Relaxed point defects in Be2Si2AsP3 (C2)

Each is one defect in a periodic cell, named by the atoms that it adds and removes. Nearby atoms may have rearranged, and its site needn't be the most stable one. Unless it was free, the lattice is the bulk crystal's, which may come from another functional.

One interstitial Ga atom (As6Be12GaP18Si12, charge +3), loosely relaxed in r2SCAN:
49
Lattice="3.4532 -7.7517 4.6257 3.4532 7.7517 4.6257 -4.613 0 9.2611" pbc="T T T"
P 1.139 -1.29 3.446
P 1.184 3.82 3.481
Be -0.503 0.017 4.035
Be 1.696 -2.452 5.104
Be 1.688 2.576 5.258
P 0.047 1.264 5.717
Si 4.189 -5.347 6.349
Si 4.127 -0.004 6.345
Si 4.049 5.103 6.347
P 2.332 -6.557 6.926
Ga 2.318 -3.661 6.926
P 2.333 -1.248 6.926
P 2.333 3.784 6.926
Si 0.466 -5.36 7.505
Si 0.538 -0.004 7.504
Si 0.614 5.104 7.501
P -1.162 -1.31 8.146
P 4.619 1.265 8.135
P -1.139 3.852 8.146
Be -2.817 0.006 8.615
Be 2.978 2.576 8.592
Be 2.99 -2.451 8.733
As 1.085 -3.858 9.241
As 1.186 6.54 9.245
As 1.195 1.38 9.263
Be -0.649 -2.537 9.841
Be 5.168 0.016 9.815
Be -0.574 2.616 9.842
P -2.161 1.194 10.315
P 3.523 -1.291 10.403
P 3.478 3.814 10.377
Si 1.784 -5.234 11.04
Si 1.718 -0.084 11.006
Si 1.735 5.148 11.027
P 0.026 -6.529 11.554
P 0.023 -1.431 11.556
P 0.027 3.787 11.555
Si -1.732 -5.234 12.07
Si -1.671 -0.079 12.105
Si -1.684 5.146 12.087
P 2.205 1.186 12.8
Be 0.702 -2.537 13.268
Be 0.624 2.615 13.267
As -1.144 1.381 13.85
As -1.039 -3.854 13.867
As -1.135 6.541 13.867
Be 2.868 0.001 14.496
P 1.213 -1.313 14.968
P 1.191 3.852 14.964

One interstitial Ga atom (As6Be12GaP18Si12, charge +1), loosely relaxed in r2SCAN:
49
Lattice="3.4532 -7.7517 4.6257 3.4532 7.7517 4.6257 -4.613 0 9.2611" pbc="T T T"
P 1.137 -1.345 3.511
P 1.046 3.77 3.553
Be -0.483 0.006 3.985
As 3.376 6.474 4.683
Be 1.7 -2.586 5.204
Be 1.67 2.54 5.222
P 0.021 1.221 5.714
Si 4.003 -5.256 6.39
Si 4.008 -0.09 6.367
Si 4.02 5.056 6.418
P 2.297 -6.598 6.916
P 2.295 -1.419 6.919
P 2.292 3.723 6.923
Si 0.588 -5.255 7.443
Si 0.566 5.062 7.422
Si 0.579 -0.092 7.472
P -1.127 -1.377 8.137
P 4.57 1.222 8.127
P -1.169 3.822 8.131
Be 2.891 -2.586 8.629
Be 2.92 2.541 8.618
Be -2.813 0.042 8.771
As 1.126 -3.819 9.213
As 1.138 1.327 9.227
As 1.218 6.478 9.156
Be 5.077 0.001 9.848
Be -0.623 2.557 9.829
Be -0.644 -2.614 9.864
P 3.456 -1.346 10.323
P 3.54 3.778 10.287
P -2.275 1.276 10.404
Si 1.768 -5.215 10.98
Si 1.708 -0.094 10.979
Si 1.785 4.995 10.973
P -0.013 -6.464 11.544
Ga -0.018 6.611 11.539
P -0.009 -1.421 11.551
P -0.017 3.698 11.55
Si -1.792 -5.214 12.117
Si -1.728 -0.093 12.116
Si -1.816 4.992 12.134
P 2.252 1.282 12.685
Be 0.625 -2.614 13.236
Be 0.599 2.562 13.269
As -1.147 -3.82 13.884
As -1.161 1.329 13.872
Be 2.792 0.067 14.321
P 1.105 -1.374 14.966
P 1.147 3.824 14.969

One interstitial Ga atom (As6Be12GaP18Si12, charge +2, atomic moments summing to 0.6 μB), loosely relaxed in r2SCAN:
49
Lattice="3.4532 -7.7517 4.6257 3.4532 7.7517 4.6257 -4.613 0 9.2611" pbc="T T T"
P 1.142 -1.279 3.439
P 1.202 3.826 3.492
Be -0.505 0.015 4.025
Be 1.688 -2.471 5.085
Be 1.694 2.586 5.245
P 0.046 1.269 5.716
Si 4.159 -5.328 6.345
Si 4.052 5.103 6.35
Si 4.12 -0.01 6.352
P 2.329 -6.58 6.926
Ga 2.324 -3.675 6.926
P 2.332 -1.259 6.925
P 2.333 3.784 6.926
Si 0.496 -5.336 7.512
Si 0.543 -0.01 7.497
Si 0.613 5.104 7.498
P -1.159 -1.32 8.142
P 4.62 1.27 8.134
P -1.137 3.852 8.146
Be -2.811 -0.001 8.62
Be 2.972 2.585 8.604
Be 2.985 -2.474 8.758
As 1.186 6.536 9.245
As 1.097 -3.839 9.284
As 1.197 1.379 9.26
Be 5.17 0.014 9.824
Be -0.57 2.614 9.841
Be -0.648 -2.543 9.851
P -2.173 1.212 10.304
P 3.523 -1.28 10.408
P 3.461 3.822 10.363
Si 1.77 -5.24 11.044
Si 1.726 -0.067 11.018
Si 1.734 5.131 11.015
P 0.026 -6.551 11.556
P 0.024 -1.413 11.555
P 0.026 3.783 11.556
Si -1.718 -5.238 12.068
Si -1.677 -0.064 12.091
Si -1.684 5.131 12.097
P 2.217 1.204 12.81
Be 0.701 -2.542 13.257
Be 0.622 2.614 13.269
As -1.047 -3.836 13.828
As -1.145 1.38 13.852
As -1.134 6.537 13.867
Be 2.862 -0.005 14.492
P 1.209 -1.321 14.971
P 1.191 3.851 14.964
